Relaxed structures from a DFT study of the reaction PCl2* → PCl* + Cl* (decomposition of an adsorbed fragment; the group's Cl moves to a surface Si atom that is two bonds from its site, and its P atom bonds to a surface Si atom that is two bonds from its site) at the two atoms of one dimer (Si-PCl2 and Si-Cl) on otherwise clean Si(001)-2×1

They can include metastable forms and reference structures, such as a clean host or a free molecule. Learned potentials proposed many of the starting structures, and made any amorphous part.

A slab (Cl3H32PSi112), relaxed in r2SCAN+rVV10 with the first 64 atoms held:
148
Lattice="15.3748 0 0 0 15.3748 0 0 0 25" pbc="T T F"
H 1.922 0.789 6
H 5.766 0.789 6
H 9.609 0.789 6
H 13.453 0.789 6
H 1.922 3.055 6
H 5.766 3.055 6
H 9.609 3.055 6
H 13.453 3.055 6
H 1.922 4.633 6
H 5.766 4.633 6
H 9.609 4.633 6
H 13.453 4.633 6
H 1.922 6.899 6
H 5.766 6.899 6
H 9.609 6.899 6
H 13.453 6.899 6
H 1.922 8.476 6
H 5.766 8.476 6
H 9.609 8.476 6
H 13.453 8.476 6
H 1.922 10.742 6
H 5.766 10.742 6
H 9.609 10.742 6
H 13.453 10.742 6
H 1.922 12.32 6
H 5.766 12.32 6
H 9.609 12.32 6
H 13.453 12.32 6
H 1.922 14.586 6
H 5.766 14.586 6
H 9.609 14.586 6
H 13.453 14.586 6
Si 1.922 1.922 6.968
Si 5.766 1.922 6.968
Si 9.609 1.922 6.968
Si 13.453 1.922 6.968
Si 1.922 5.766 6.968
Si 5.766 5.766 6.968
Si 9.609 5.766 6.968
Si 13.453 5.766 6.968
Si 1.922 9.609 6.968
Si 5.766 9.609 6.968
Si 9.609 9.609 6.968
Si 13.453 9.609 6.968
Si 1.922 13.453 6.968
Si 5.766 13.453 6.968
Si 9.609 13.453 6.968
Si 13.453 13.453 6.968
Si 0 1.922 8.327
Si 3.844 1.922 8.327
Si 7.687 1.922 8.327
Si 11.531 1.922 8.327
Si 0 5.766 8.327
Si 3.844 5.766 8.327
Si 7.687 5.766 8.327
Si 11.531 5.766 8.327
Si 0 9.609 8.327
Si 3.844 9.609 8.327
Si 7.687 9.609 8.327
Si 11.531 9.609 8.327
Si 0 13.453 8.327
Si 3.844 13.453 8.327
Si 7.687 13.453 8.327
Si 11.531 13.453 8.327
Si 3.867 0.007 9.696
Si 7.631 0.001 9.708
Si 11.512 0.001 9.721
Si 15.308 0.005 9.677
Si 3.898 3.834 9.668
Si 7.677 3.834 9.683
Si 11.615 3.828 9.668
Si 15.367 3.84 9.681
Si 3.855 7.695 9.671
Si 7.639 7.695 9.679
Si 11.584 7.707 9.663
Si 15.33 7.69 9.67
Si 3.9 11.529 9.685
Si 7.655 11.528 9.688
Si 11.562 11.523 9.702
Si 15.35 11.531 9.682
Si 1.887 0.005 10.937
Si 1.957 3.841 10.94
Si 9.664 3.785 10.912
Si 1.898 7.683 10.94
Si 9.622 7.709 10.9
Si 1.942 11.53 10.94
Si 9.546 0.023 11.047
Si 9.594 11.494 10.984
Si 13.422 0.024 11.134
Si 5.776 3.82 11.11
Si 13.496 3.842 11.132
Si 5.732 7.696 11.107
Si 13.455 7.687 11.117
Si 13.469 11.531 11.137
Si 5.746 0.035 11.173
Si 5.786 11.529 11.154
Si 9.738 5.754 12.099
Si 1.916 1.921 12.272
Si 1.94 5.762 12.268
Si 1.916 9.608 12.264
Si 9.58 9.57 12.333
Si 9.585 13.401 12.327
Si 1.911 13.455 12.259
Si 9.566 1.961 12.404
Si 5.735 5.757 12.453
Si 13.483 5.771 12.516
Si 13.477 9.601 12.53
Si 5.722 13.466 12.546
Si 13.484 13.471 12.519
Si 13.442 1.936 12.562
Si 5.788 1.962 12.615
Si 5.74 9.59 12.555
Si 7.867 5.749 13.416
Si 11.448 5.689 13.703
Si 0.097 1.814 13.802
Si 3.729 2.045 13.813
Si 3.762 5.656 13.796
Si 0.115 5.875 13.784
Si 0.111 9.49 13.809
Si 11.448 9.597 13.77
Si 3.719 9.717 13.803
Si 3.707 13.355 13.805
Si 11.471 13.476 13.77
Si 0.11 13.565 13.806
Si 11.447 2.122 13.874
Si 7.728 9.461 13.883
Si 7.707 13.587 13.852
Si 7.785 2.061 13.975
Si 2.841 0.018 14.544
Si 0.98 3.845 14.523
Si 2.861 7.676 14.533
Si 0.983 11.527 14.536
Si 10.566 0.106 14.569
Si 8.466 11.55 14.628
Si 8.469 7.396 14.941
Si 10.859 7.616 14.904
Si 8.558 4.16 14.981
Si 10.838 11.547 14.951
Si 8.333 0.076 15.179
Si 0.616 0.006 15.268
Si 3.194 3.857 15.257
Si 10.96 3.98 15.269
Si 0.637 7.672 15.264
Si 3.207 11.534 15.264
Cl 5.903 5.836 16.512
P 7.997 5.812 16.681
Cl 11.596 7.582 16.845
Cl 11.354 11.537 16.954

A slab (Cl3H32PSi112), relaxed in r2SCAN+rVV10 with the first 64 atoms held:
148
Lattice="15.3748 0 0 0 15.3748 0 0 0 25" pbc="T T F"
H 1.922 0.789 6
H 5.766 0.789 6
H 9.609 0.789 6
H 13.453 0.789 6
H 1.922 3.055 6
H 5.766 3.055 6
H 9.609 3.055 6
H 13.453 3.055 6
H 1.922 4.633 6
H 5.766 4.633 6
H 9.609 4.633 6
H 13.453 4.633 6
H 1.922 6.899 6
H 5.766 6.899 6
H 9.609 6.899 6
H 13.453 6.899 6
H 1.922 8.476 6
H 5.766 8.476 6
H 9.609 8.476 6
H 13.453 8.476 6
H 1.922 10.742 6
H 5.766 10.742 6
H 9.609 10.742 6
H 13.453 10.742 6
H 1.922 12.32 6
H 5.766 12.32 6
H 9.609 12.32 6
H 13.453 12.32 6
H 1.922 14.586 6
H 5.766 14.586 6
H 9.609 14.586 6
H 13.453 14.586 6
Si 1.922 1.922 6.968
Si 5.766 1.922 6.968
Si 9.609 1.922 6.968
Si 13.453 1.922 6.968
Si 1.922 5.766 6.968
Si 5.766 5.766 6.968
Si 9.609 5.766 6.968
Si 13.453 5.766 6.968
Si 1.922 9.609 6.968
Si 5.766 9.609 6.968
Si 9.609 9.609 6.968
Si 13.453 9.609 6.968
Si 1.922 13.453 6.968
Si 5.766 13.453 6.968
Si 9.609 13.453 6.968
Si 13.453 13.453 6.968
Si 0 1.922 8.327
Si 3.844 1.922 8.327
Si 7.687 1.922 8.327
Si 11.531 1.922 8.327
Si 0 5.766 8.327
Si 3.844 5.766 8.327
Si 7.687 5.766 8.327
Si 11.531 5.766 8.327
Si 0 9.609 8.327
Si 3.844 9.609 8.327
Si 7.687 9.609 8.327
Si 11.531 9.609 8.327
Si 0 13.453 8.327
Si 3.844 13.453 8.327
Si 7.687 13.453 8.327
Si 11.531 13.453 8.327
Si 3.875 0.004 9.7
Si 7.648 0.005 9.712
Si 11.522 0.008 9.712
Si 15.313 0.002 9.679
Si 3.89 3.834 9.665
Si 7.665 3.839 9.673
Si 11.604 3.828 9.667
Si 15.363 3.839 9.679
Si 3.86 7.697 9.674
Si 7.641 7.694 9.68
Si 11.581 7.704 9.66
Si 15.335 7.691 9.667
Si 3.899 11.526 9.687
Si 7.656 11.526 9.691
Si 11.551 11.521 9.711
Si 15.344 11.53 9.688
Si 1.951 3.839 10.94
Si 9.645 3.8 10.903
Si 1.902 7.687 10.94
Si 9.624 7.739 10.902
Si 1.941 11.529 10.942
Si 1.893 15.372 10.938
Si 9.574 0.028 11.044
Si 9.585 11.504 11.003
Si 13.425 0.002 11.134
Si 5.768 3.823 11.102
Si 13.488 3.833 11.126
Si 5.736 7.71 11.116
Si 13.459 7.698 11.106
Si 13.46 11.528 11.145
Si 5.76 0.014 11.177
Si 5.784 11.519 11.154
Si 9.713 5.77 12.08
Si 1.914 1.917 12.267
Si 1.941 5.763 12.262
Si 1.915 9.607 12.269
Si 9.581 13.435 12.317
Si 1.911 13.452 12.267
Si 9.565 1.987 12.384
Si 5.721 5.76 12.444
Si 9.561 9.571 12.353
Si 13.459 1.921 12.55
Si 13.515 5.773 12.487
Si 13.463 9.596 12.54
Si 13.456 13.457 12.544
Si 5.765 1.956 12.593
Si 5.762 9.594 12.583
Si 5.743 13.443 12.558
Si 7.849 5.771 13.411
Si 11.472 5.768 13.645
Si 0.102 1.802 13.805
Si 3.72 2.037 13.809
Si 11.443 1.966 13.828
Si 3.756 5.657 13.795
Si 0.125 5.876 13.786
Si 0.105 9.488 13.81
Si 11.43 9.589 13.782
Si 3.724 9.718 13.806
Si 3.718 13.342 13.807
Si 7.755 13.422 13.826
Si 11.424 13.432 13.782
Si 0.1 13.557 13.806
Si 7.753 2.069 13.948
Si 7.753 9.507 13.924
Si 2.846 0.003 14.542
Si 0.98 3.838 14.518
Si 2.86 7.681 14.533
Si 0.976 11.523 14.542
Si 8.436 0.028 14.889
Si 10.737 0.007 14.871
Si 10.825 3.938 14.927
Si 8.434 7.412 14.945
Si 10.826 7.62 14.916
Si 8.444 4.161 14.977
Si 8.413 11.493 14.999
Si 10.814 11.509 14.997
Si 3.193 3.853 15.253
Si 0.636 7.673 15.268
Si 3.2 11.529 15.269
Si 0.622 15.368 15.269
Cl 5.903 5.828 16.566
P 7.996 5.815 16.686
Cl 11.579 7.508 16.85
Cl 11.608 11.524 16.914

A slab (Cl3H32PSi112), relaxed in r2SCAN+rVV10 with the first 64 atoms held:
148
Lattice="15.3748 0 0 0 15.3748 0 0 0 25" pbc="T T F"
H 1.922 0.789 6
H 5.766 0.789 6
H 9.609 0.789 6
H 13.453 0.789 6
H 1.922 3.055 6
H 5.766 3.055 6
H 9.609 3.055 6
H 13.453 3.055 6
H 1.922 4.633 6
H 5.766 4.633 6
H 9.609 4.633 6
H 13.453 4.633 6
H 1.922 6.899 6
H 5.766 6.899 6
H 9.609 6.899 6
H 13.453 6.899 6
H 1.922 8.476 6
H 5.766 8.476 6
H 9.609 8.476 6
H 13.453 8.476 6
H 1.922 10.742 6
H 5.766 10.742 6
H 9.609 10.742 6
H 13.453 10.742 6
H 1.922 12.32 6
H 5.766 12.32 6
H 9.609 12.32 6
H 13.453 12.32 6
H 1.922 14.586 6
H 5.766 14.586 6
H 9.609 14.586 6
H 13.453 14.586 6
Si 1.922 1.922 6.968
Si 5.766 1.922 6.968
Si 9.609 1.922 6.968
Si 13.453 1.922 6.968
Si 1.922 5.766 6.968
Si 5.766 5.766 6.968
Si 9.609 5.766 6.968
Si 13.453 5.766 6.968
Si 1.922 9.609 6.968
Si 5.766 9.609 6.968
Si 9.609 9.609 6.968
Si 13.453 9.609 6.968
Si 1.922 13.453 6.968
Si 5.766 13.453 6.968
Si 9.609 13.453 6.968
Si 13.453 13.453 6.968
Si 0 1.922 8.327
Si 3.844 1.922 8.327
Si 7.687 1.922 8.327
Si 11.531 1.922 8.327
Si 0 5.766 8.327
Si 3.844 5.766 8.327
Si 7.687 5.766 8.327
Si 11.531 5.766 8.327
Si 0 9.609 8.327
Si 3.844 9.609 8.327
Si 7.687 9.609 8.327
Si 11.531 9.609 8.327
Si 0 13.453 8.327
Si 3.844 13.453 8.327
Si 7.687 13.453 8.327
Si 11.531 13.453 8.327
Si 15.309 0.002 9.68
Si 3.908 3.847 9.693
Si 7.667 3.847 9.698
Si 15.347 3.844 9.69
Si 11.562 3.854 9.71
Si 3.856 7.678 9.675
Si 7.634 7.686 9.676
Si 11.576 7.672 9.664
Si 15.326 7.682 9.674
Si 3.897 11.542 9.668
Si 7.665 11.535 9.674
Si 11.61 11.544 9.663
Si 15.368 11.535 9.678
Si 3.87 15.371 9.699
Si 7.628 15.369 9.7
Si 11.521 15.366 9.706
Si 1.889 0.004 10.939
Si 1.946 3.846 10.943
Si 9.612 7.649 10.898
Si 1.897 7.687 10.941
Si 1.955 11.537 10.94
Si 9.652 11.564 10.895
Si 9.604 3.868 11.007
Si 9.558 15.339 11.009
Si 13.418 0.007 11.136
Si 5.733 7.667 11.115
Si 13.447 7.671 11.122
Si 13.492 11.538 11.122
Si 5.774 11.56 11.113
Si 5.798 3.849 11.166
Si 13.465 3.848 11.153
Si 5.751 15.361 11.176
Si 9.721 9.608 12.101
Si 1.913 1.924 12.269
Si 9.586 1.916 12.304
Si 1.913 5.767 12.272
Si 9.579 5.816 12.348
Si 1.942 9.613 12.262
Si 9.538 13.389 12.349
Si 1.915 13.459 12.266
Si 5.721 9.615 12.446
Si 13.514 9.603 12.496
Si 13.462 13.456 12.532
Si 5.761 1.921 12.574
Si 13.442 1.921 12.56
Si 5.764 5.783 12.584
Si 13.442 5.77 12.564
Si 5.777 13.432 12.605
Si 7.848 9.618 13.42
Si 11.48 9.602 13.677
Si 0.098 1.819 13.806
Si 7.782 1.82 13.846
Si 3.722 2.03 13.811
Si 11.413 2.02 13.825
Si 3.725 5.66 13.808
Si 11.402 5.723 13.817
Si 0.1 5.882 13.811
Si 0.128 9.497 13.786
Si 3.755 9.721 13.797
Si 3.722 13.346 13.808
Si 11.431 13.399 13.778
Si 0.1 13.572 13.8
Si 7.751 5.905 13.937
Si 7.775 13.405 13.961
Si 2.835 0 14.543
Si 0.98 3.851 14.543
Si 2.858 7.697 14.534
Si 0.975 11.537 14.521
Si 10.499 0.006 14.571
Si 8.687 3.853 14.6
Si 10.854 7.725 14.93
Si 10.794 11.455 14.943
Si 8.465 7.991 14.956
Si 8.402 11.261 14.964
Si 10.908 3.868 15.224
Si 3.191 11.528 15.248
Si 0.611 0.005 15.268
Si 3.203 3.846 15.268
Si 0.635 7.699 15.267
Si 8.298 15.344 15.259
Cl 5.911 9.549 16.578
P 8.003 9.596 16.691
Cl 11.587 7.763 16.872
Cl 11.536 11.474 16.882

A slab (Cl3H32PSi112), relaxed in r2SCAN+rVV10 with the first 64 atoms held:
148
Lattice="15.3748 0 0 0 15.3748 0 0 0 25" pbc="T T F"
H 1.922 0.789 6
H 5.766 0.789 6
H 9.609 0.789 6
H 13.453 0.789 6
H 1.922 3.055 6
H 5.766 3.055 6
H 9.609 3.055 6
H 13.453 3.055 6
H 1.922 4.633 6
H 5.766 4.633 6
H 9.609 4.633 6
H 13.453 4.633 6
H 1.922 6.899 6
H 5.766 6.899 6
H 9.609 6.899 6
H 13.453 6.899 6
H 1.922 8.476 6
H 5.766 8.476 6
H 9.609 8.476 6
H 13.453 8.476 6
H 1.922 10.742 6
H 5.766 10.742 6
H 9.609 10.742 6
H 13.453 10.742 6
H 1.922 12.32 6
H 5.766 12.32 6
H 9.609 12.32 6
H 13.453 12.32 6
H 1.922 14.586 6
H 5.766 14.586 6
H 9.609 14.586 6
H 13.453 14.586 6
Si 1.922 1.922 6.968
Si 5.766 1.922 6.968
Si 9.609 1.922 6.968
Si 13.453 1.922 6.968
Si 1.922 5.766 6.968
Si 5.766 5.766 6.968
Si 9.609 5.766 6.968
Si 13.453 5.766 6.968
Si 1.922 9.609 6.968
Si 5.766 9.609 6.968
Si 9.609 9.609 6.968
Si 13.453 9.609 6.968
Si 1.922 13.453 6.968
Si 5.766 13.453 6.968
Si 9.609 13.453 6.968
Si 13.453 13.453 6.968
Si 0 1.922 8.327
Si 3.844 1.922 8.327
Si 7.687 1.922 8.327
Si 11.531 1.922 8.327
Si 0 5.766 8.327
Si 3.844 5.766 8.327
Si 7.687 5.766 8.327
Si 11.531 5.766 8.327
Si 0 9.609 8.327
Si 3.844 9.609 8.327
Si 7.687 9.609 8.327
Si 11.531 9.609 8.327
Si 0 13.453 8.327
Si 3.844 13.453 8.327
Si 7.687 13.453 8.327
Si 11.531 13.453 8.327
Si 15.31 0.002 9.68
Si 3.906 3.846 9.691
Si 7.668 3.847 9.697
Si 15.346 3.844 9.689
Si 11.564 3.854 9.708
Si 3.853 7.678 9.674
Si 7.636 7.687 9.678
Si 11.575 7.674 9.666
Si 15.326 7.684 9.675
Si 3.894 11.541 9.666
Si 7.668 11.534 9.676
Si 11.608 11.542 9.666
Si 15.368 11.534 9.68
Si 3.868 15.372 9.698
Si 7.629 15.37 9.699
Si 11.524 15.366 9.706
Si 1.888 0.002 10.94
Si 1.944 3.844 10.942
Si 1.897 7.688 10.945
Si 9.613 7.654 10.907
Si 1.956 11.533 10.943
Si 9.652 11.558 10.904
Si 9.606 3.869 11.004
Si 9.561 15.341 11.005
Si 13.421 0.007 11.137
Si 5.73 7.664 11.11
Si 13.448 7.674 11.125
Si 13.492 11.538 11.125
Si 5.771 11.562 11.106
Si 5.795 3.847 11.161
Si 13.465 3.849 11.152
Si 5.749 15.365 11.171
Si 9.734 9.606 12.127
Si 1.909 1.922 12.27
Si 9.587 1.918 12.302
Si 1.911 5.765 12.271
Si 9.582 5.812 12.345
Si 1.951 9.611 12.271
Si 9.542 13.394 12.342
Si 1.915 13.457 12.268
Si 5.716 9.615 12.435
Si 13.521 9.606 12.504
Si 13.468 13.456 12.534
Si 5.76 1.922 12.573
Si 13.44 1.922 12.559
Si 5.758 5.778 12.574
Si 13.44 5.771 12.563
Si 5.771 13.436 12.592
Si 7.834 9.621 13.417
Si 11.49 9.603 13.699
Si 0.094 1.817 13.808
Si 7.782 1.825 13.844
Si 3.72 2.028 13.809
Si 11.412 2.025 13.824
Si 3.723 5.657 13.804
Si 11.404 5.724 13.822
Si 0.098 5.881 13.81
Si 0.136 9.503 13.797
Si 3.768 9.719 13.81
Si 3.725 13.346 13.807
Si 11.436 13.406 13.776
Si 0.105 13.563 13.809
Si 7.744 5.906 13.917
Si 7.768 13.411 13.937
Si 0.975 3.849 14.543
Si 2.864 7.695 14.536
Si 0.999 11.535 14.539
Si 2.834 15.373 14.543
Si 10.502 0.01 14.567
Si 8.692 3.859 14.594
Si 10.862 7.721 14.949
Si 8.47 7.973 14.947
Si 8.413 11.294 14.94
Si 10.806 11.467 14.954
Si 10.912 3.869 15.232
Si 8.299 15.342 15.248
Si 0.609 0.002 15.272
Si 3.198 3.844 15.264
Si 0.64 7.695 15.265
Si 3.224 11.531 15.267
P 7.478 9.611 16.24
Cl 11.595 7.75 16.885
Cl 11.564 11.493 16.881
Cl 8.052 9.617 18.242
